Relaxed structures: TiMoPd6

One point defect at a time was put into TiMoPd6: Ti vacancy; Pd vacancy (site 3 of 4). The perfect cell has 32 atoms. Its lattice was held, and the atoms relaxed.

TiMoPd6 (Pmm2), relaxed in r2SCAN:
{"group": "Pmm2", "cell": {"a": 4.503, "b": 5.45, "c": 4.829}, "sites": [["Mo", "1d", 0.5, 0.5, 0.6838], ["Pd", "1b", 0, 0.5, 0.9935], ["Pd", "1c", 0.5, 0, 0.6808], ["Pd", "2g", 0, 0.2508, 0.5051], ["Pd", "2h", 0.5, 0.2522, 0.1764], ["Ti", "1a", 0, 0, 0.9972]]}

TiMoPd6 (Pmm2), relaxed in PBEsol:
{"group": "Pmm2", "cell": {"a": 4.468, "b": 5.422, "c": 4.794}, "sites": [["Mo", "1d", 0.5, 0.5, 0.6825], ["Pd", "1b", 0, 0.5, 0.9954], ["Pd", "1c", 0.5, 0, 0.6788], ["Pd", "2g", 0, 0.2509, 0.5056], ["Pd", "2h", 0.5, 0.2521, 0.1756], ["Ti", "1a", 0, 0, 0.9989]]}

A neutral Ti vacancy in TiMoPd6 (Pmm2), 32-atom cell, relaxed in r2SCAN:
{"group": "Imm2", "cell": {"a": 9.007, "b": 10.899, "c": 9.657}, "sites": [["Mo", "8e", 0.2494, 0.2494, 0.8418], ["Pd", "4c", 0.2458, 0, 0.8402], ["Pd", "4c", 0.2494, 0, 0.3394], ["Pd", "4d", 0, 0.1251, 0.7494], ["Pd", "4d", 0, 0.1258, 0.2536], ["Pd", "4d", 0, 0.246, 0.9975], ["Pd", "4d", 0, 0.2495, 0.498], ["Pd", "4d", 0, 0.3746, 0.7536], ["Pd", "4d", 0, 0.3753, 0.2558], ["Pd", "8e", 0.2477, 0.374, 0.0873], ["Pd", "8e", 0.2483, 0.3742, 0.5872], ["Ti", "2a", 0, 0, 0.4986], ["Ti", "2b", 0, 0.5, 0.4998], ["Ti", "2b", 0, 0.5, 0.9981]]}

A neutral Ti vacancy in TiMoPd6 (Pmm2), 32-atom cell, relaxed in PBEsol:
{"group": "Imm2", "cell": {"a": 8.937, "b": 10.845, "c": 9.587}, "sites": [["Mo", "8e", 0.2493, 0.2493, 0.8411], ["Pd", "4c", 0.246, 0, 0.8395], ["Pd", "4c", 0.2496, 0, 0.3386], ["Pd", "4d", 0, 0.1251, 0.7502], ["Pd", "4d", 0, 0.1256, 0.2537], ["Pd", "4d", 0, 0.2462, 0.9986], ["Pd", "4d", 0, 0.2495, 0.4988], ["Pd", "4d", 0, 0.3746, 0.7538], ["Pd", "4d", 0, 0.3751, 0.2557], ["Pd", "8e", 0.248, 0.374, 0.0871], ["Pd", "8e", 0.2486, 0.3742, 0.5869], ["Ti", "2a", 0, 0, 0.4993], ["Ti", "2b", 0, 0.5, 0.5003], ["Ti", "2b", 0, 0.5, 0.9992]]}

A neutral Pd vacancy (site 3 of 4) in TiMoPd6 (Pmm2), 32-atom cell, relaxed in r2SCAN:
31
Lattice="-4.5034 -5.4495 -4.8286 4.5034 5.4495 -4.8286 4.5034 -5.4495 -4.8286" pbc="T T T"
Pd 2.311 -4.078 -10.55
Pd 2.241 -6.825 -10.52
Pd 2.261 -1.375 -10.507
Pd 6.746 -1.375 -10.507
Ti 4.503 -5.423 -9.663
Pd 0 -8.26 -9.556
Ti 0 -5.469 -9.63
Pd 0 -2.741 -9.617
Pd 4.503 -2.733 -9.64
Ti 0 -0.008 -9.633
Ti 4.503 -0.01 -9.638
Pd 2.256 -5.443 -8.127
Mo 2.251 -2.718 -8.138
Mo 6.755 -2.718 -8.138
Pd 2.197 0.056 -8.111
Pd 6.81 0.056 -8.111
Pd 0 -6.905 -7.274
Pd 0 -4.096 -7.266
Pd 4.503 -4.066 -7.267
Pd 4.503 -1.352 -7.271
Pd 0 -1.326 -7.258
Pd 4.503 1.364 -7.25
Pd -2.247 -4.074 -5.683
Pd 2.247 -4.074 -5.683
Pd 2.262 -1.375 -5.692
Pd 2.193 1.372 -5.722
Pd 0 -2.708 -4.778
Mo -2.25 -2.729 -3.296
Mo 2.25 -2.729 -3.296
Pd 2.248 0.006 -3.298
Pd 0 -1.354 -2.425

A neutral Pd vacancy (site 3 of 4) in TiMoPd6 (Pmm2), 32-atom cell, relaxed in PBEsol:
31
Lattice="-4.4683 -5.4223 -4.7937 4.4683 5.4223 -4.7937 4.4683 -5.4223 -4.7937" pbc="T T T"
Pd 2.285 -4.058 -10.467
Pd 2.226 -6.79 -10.44
Pd 2.242 -1.369 -10.428
Pd 6.694 -1.369 -10.428
Ti 0 -5.437 -9.57
Ti 4.468 -5.398 -9.603
Pd 0 -2.725 -9.557
Pd 4.468 -2.72 -9.581
Ti 0 -0.001 -9.566
Ti 4.468 -0.01 -9.577
Pd 0 -8.203 -9.505
Pd 2.236 -5.418 -8.058
Mo 2.234 -2.705 -8.073
Mo 6.703 -2.705 -8.073
Pd 2.186 0.052 -8.044
Pd 6.751 0.052 -8.044
Pd 0 -6.866 -7.223
Pd 0 -4.072 -7.216
Pd 4.468 -4.048 -7.218
Pd 0 -1.323 -7.21
Pd 4.468 -1.347 -7.22
Pd 4.468 1.359 -7.203
Pd 2.183 1.364 -5.673
Pd -2.232 -4.055 -5.637
Pd 2.232 -4.055 -5.637
Pd 2.242 -1.368 -5.646
Pd 0 -2.696 -4.753
Mo -2.235 -2.72 -3.265
Mo 2.235 -2.72 -3.265
Pd 2.233 0.004 -3.264
Pd 0 -1.347 -2.413
